Relaxed structures: P4/mmm MnPd(110) on Fm-3m Au(110)

4 cells of MnPd(110) on 5 of Au(110), with [1-10] along [001]; the film is strained by +2.3% and +1.0% in the plane and −1.8% along its normal. The learned potential PET-MAD placed the film on the substrate, for up to three pairs of terminations. DFT then relaxed up to 6 Å on each side of the interface, with the rest of the substrate held and the rest of the film rigid, and the same atoms of each slab alone.

The interface (40 Au, 24 Mn and 24 Pd atoms), relaxed in r2SCAN+rVV10:
88
Lattice="0 4.1116 0 -14.5368 0 0 0 0 35.84" pbc="T T F"
Au -13.077 2.052 6.865
Au -10.17 2.052 6.865
Au -7.262 2.052 6.865
Au -4.355 2.052 6.865
Au -1.448 2.052 6.865
Au -14.532 4.108 8.124
Au -11.625 4.108 8.124
Au -8.718 4.108 8.124
Au -5.81 4.108 8.124
Au -2.903 4.108 8.124
Au -13.079 2.054 9.708
Au -10.172 2.054 9.708
Au -7.264 2.054 9.708
Au -4.357 2.054 9.708
Au -1.45 2.054 9.708
Au -14.535 0.001 11.122
Au -11.628 0.001 11.122
Au -8.721 0.001 11.122
Au -5.813 0.001 11.122
Au -2.906 0.001 11.122
Au -10.18 2.057 12.541
Au -7.266 2.057 12.536
Au -13.139 2.057 12.585
Au -4.306 2.057 12.588
Au -1.456 2.058 12.683
Au -11.807 0.001 14.016
Au -5.642 0.001 14.013
Au -8.728 0.001 14.115
Au -2.818 0.003 14.14
Au -0.098 0.002 14.134
Au -10.452 2.056 15.267
Au -7.003 2.057 15.257
Au -13.295 2.057 15.505
Au -4.164 2.058 15.514
Au -1.447 2.057 16.861
Au -14.011 0.001 17.119
Au -6.652 0 17.115
Au -3.415 0.001 17.115
Au -10.774 4.111 17.122
Au -8.717 2.054 17.299
Mn -1.446 4.111 18.986
Pd -14.144 2.055 19.076
Pd -10.672 2.054 19.141
Pd -6.755 2.054 19.137
Pd -3.284 2.055 19.075
Mn -8.712 4.11 19.057
Mn -12.391 4.11 19.182
Mn -5.037 4.11 19.178
Mn -8.713 2.054 21.028
Mn -1.446 2.054 21.029
Mn -12.388 2.054 21.098
Mn -5.04 2.054 21.097
Pd -14.212 4.11 21.088
Pd -10.523 4.11 21.093
Pd -6.903 4.11 21.092
Pd -3.217 4.11 21.087
Pd -14.18 2.054 23.073
Pd -10.527 2.054 23.061
Pd -6.899 2.054 23.061
Pd -3.248 2.054 23.073
Mn -12.356 4.11 23.053
Mn -8.713 4.11 23.055
Mn -5.071 4.11 23.053
Mn -1.446 4.11 23.072
Mn -12.348 2.054 25.043
Mn -8.714 2.054 25.043
Mn -5.08 2.054 25.043
Mn -1.445 2.054 25.043
Pd -14.165 4.11 25.043
Pd -10.531 4.11 25.043
Pd -6.897 4.11 25.043
Pd -3.262 4.11 25.043
Pd -14.165 2.054 27.016
Pd -10.531 2.054 27.016
Pd -6.897 2.054 27.016
Pd -3.262 2.054 27.016
Mn -12.348 4.11 27.016
Mn -8.714 4.11 27.016
Mn -5.08 4.11 27.016
Mn -1.445 4.11 27.016
Mn -12.348 2.054 28.989
Mn -8.714 2.054 28.989
Mn -5.08 2.054 28.989
Mn -1.445 2.054 28.989
Pd -14.165 4.11 28.989
Pd -10.531 4.11 28.989
Pd -6.897 4.11 28.989
Pd -3.262 4.11 28.989

The strained slab of P4/mmm MnPd(110) alone (24 Mn and 24 Pd atoms), relaxed in r2SCAN+rVV10:
48
Lattice="0 4.1116 0 -14.5368 0 0 0 0 23.04" pbc="T T F"
Mn -12.347 4.11 6.548
Mn -8.713 4.11 6.548
Mn -5.079 4.11 6.548
Mn -1.445 4.11 6.548
Pd -14.165 2.054 6.646
Pd -10.531 2.054 6.646
Pd -6.897 2.054 6.646
Pd -3.262 2.054 6.646
Mn -12.348 2.053 8.535
Mn -8.713 2.053 8.535
Mn -5.079 2.053 8.535
Mn -1.445 2.053 8.535
Pd -14.165 4.109 8.549
Pd -10.53 4.109 8.549
Pd -6.896 4.109 8.549
Pd -3.262 4.109 8.549
Pd -14.165 2.054 10.521
Pd -10.53 2.054 10.521
Pd -6.896 2.054 10.521
Pd -3.262 2.054 10.521
Mn -12.348 4.109 10.524
Mn -8.713 4.109 10.524
Mn -5.079 4.109 10.524
Mn -1.445 4.109 10.524
Mn -12.348 2.054 12.507
Mn -8.713 2.054 12.507
Mn -5.079 2.054 12.507
Mn -1.445 2.054 12.507
Pd -14.165 4.109 12.507
Pd -10.53 4.109 12.507
Pd -6.896 4.109 12.507
Pd -3.262 4.109 12.507
Pd -14.165 2.054 14.48
Pd -10.53 2.054 14.48
Pd -6.896 2.054 14.48
Pd -3.262 2.054 14.48
Mn -12.348 4.109 14.48
Mn -8.713 4.109 14.48
Mn -5.079 4.109 14.48
Mn -1.445 4.109 14.48
Mn -12.348 2.054 16.453
Mn -8.713 2.054 16.453
Mn -5.079 2.054 16.453
Mn -1.445 2.054 16.453
Pd -14.165 4.109 16.453
Pd -10.53 4.109 16.453
Pd -6.896 4.109 16.453
Pd -3.262 4.109 16.453
